Relaxed structures: Fm-3m HfC(100) on Im-3m W(100)

1 cell of HfC(100) on 1 of W(100), with [01-1] along [001]; the film is strained by −3.6% and −3.6% in the plane and +1.2% along its normal. The learned potential PET-MAD placed the film on the substrate, for up to three pairs of terminations. DFT then relaxed up to 6 Å on each side of the interface, with the rest of the substrate held and the rest of the film rigid, and the same atoms of each slab alone.

The interface (5 C, 5 Hf and 8 W atoms), relaxed in r2SCAN+rVV10:
18
Lattice="3.1589 0 0 0 3.1589 0 0 0 35.84" pbc="T T F"
W 1.586 1.579 6.79
W 0.002 0.001 8.185
W 1.58 1.579 9.835
W 0 0 11.379
W 1.579 1.58 12.977
W 0 0.001 14.532
W 1.579 1.581 16.156
W 3.159 0.003 17.592
C 3.158 0.004 19.703
Hf 1.579 1.583 19.727
Hf 3.158 0.004 22.031
C 1.579 1.584 22.026
C 3.158 0.004 24.369
Hf 1.579 1.584 24.369
Hf 0 0.005 26.67
C 1.577 1.582 26.737
Hf 1.579 1.583 28.963
C 3.158 0.003 29.062

The strained slab of Fm-3m HfC(100) alone (5 C and 5 Hf atoms), relaxed in r2SCAN+rVV10:
10
Lattice="3.1589 0 0 0 3.1589 0 0 0 22.4" pbc="T T F"
C 3.158 0.007 6.503
Hf 1.579 1.588 6.575
C 1.579 1.588 8.843
Hf 3.158 0.008 8.866
C 3.158 0.008 11.199
Hf 1.579 1.588 11.199
Hf 3.158 0.009 13.5
C 1.577 1.586 13.567
Hf 1.578 1.587 15.793
C 3.157 0.007 15.892
